Relaxed point defects in ScHf5N4 (C2/m)

Each is one defect in a periodic cell, named by the atoms that it adds and removes. Nearby atoms may have rearranged, and its site needn't be the most stable one. Unless it was free, the lattice is the bulk crystal's, which may come from another functional.

One interstitial C atom (CHf40N32Sc8), relaxed in LDA with the lattice free:
81
Lattice="1.5605 -6.3468 -6.1681 -1.5605 -6.3468 6.1681 -10.4428 0 -12.4274" pbc="T T T"
N -9.266 -7.927 -17.043
Hf -9.658 -9.511 -15.513
Hf -9.658 -6.342 -15.513
Hf -7.989 -7.927 -13.359
Hf -7.971 -4.754 -13.382
Sc -10.436 -9.513 -12.433
Sc -10.436 -6.34 -12.433
N -8.298 -9.512 -11.905
N -8.298 -6.342 -11.905
N -8.316 -3.171 -11.913
Hf -6.108 -6.328 -11.44
N -10.796 -11.1 -10.88
N -10.788 -7.927 -10.866
N -10.796 -4.753 -10.88
N -3.998 -6.339 -10.82
Hf -8.684 -11.084 -10.442
Hf -8.658 -7.927 -10.425
Hf -8.684 -4.769 -10.442
Hf -8.68 -1.58 -10.447
Hf -11.217 -9.516 -9.345
Hf -4.43 -7.927 -9.297
Hf -11.217 -6.337 -9.345
Hf -4.415 -4.781 -9.299
Hf -6.992 -9.521 -8.213
Hf -6.992 -6.333 -8.213
Hf -6.942 -3.124 -8.241
Hf -6.942 -0.036 -8.241
N -4.861 -9.517 -7.771
N -4.861 -6.337 -7.771
N -4.832 -3.163 -7.763
Hf -2.754 -9.514 -7.161
Hf -9.548 -7.927 -7.233
Hf -2.754 -6.339 -7.161
Hf -9.531 -4.753 -7.214
Hf -2.746 -3.172 -7.151
N -7.359 -11.102 -6.752
N -7.359 -4.751 -6.752
N -7.347 -7.927 -6.728
N -0.571 -6.34 -6.701
N -7.336 -1.58 -6.747
Sc -5.218 -11.094 -6.209
Sc -5.202 -7.927 -6.226
Sc -5.218 -4.759 -6.209
Sc -5.204 -1.58 -6.183
N -3.082 -7.927 -5.685
N -9.877 -6.336 -5.745
N -3.077 -4.753 -5.689
Hf -7.668 -3.179 -5.272
Hf -7.685 -9.465 -5.228
Hf -0.897 -7.927 -5.234
Hf -7.685 -6.389 -5.228
Hf -0.887 -4.752 -5.223
N -5.559 -3.167 -4.652
N -5.544 -9.507 -4.64
N -5.544 -6.347 -4.64
Hf -3.416 -9.521 -4.216
Hf -3.416 -6.332 -4.216
Hf -3.421 -3.17 -4.211
C -8.12 -7.927 -3.649
Hf -6.02 -7.927 -3.131
Hf -5.976 -4.726 -3.131
Hf -1.782 -11.096 -2.007
Hf -1.773 -7.927 -1.993
Hf -1.782 -4.758 -2.007
Hf -1.783 -1.58 -2.005
N 0.355 -11.099 -1.566
N 0.354 -7.927 -1.563
N -6.392 -6.344 -1.595
N 0.355 -4.755 -1.566
N 0.347 -1.58 -1.566
Hf -4.306 -6.335 -0.983
N -2.122 -9.512 -0.527
N -2.122 -6.341 -0.527
N -2.131 -3.167 -0.533
Sc -0.006 -12.686 -0.014
Sc -0.006 -3.168 -0.014
N -4.63 -7.927 0.483
N -4.637 -4.754 0.479
Hf -2.445 -7.927 0.95
Hf -2.447 -4.755 0.945
Hf -4.982 -6.337 1.957
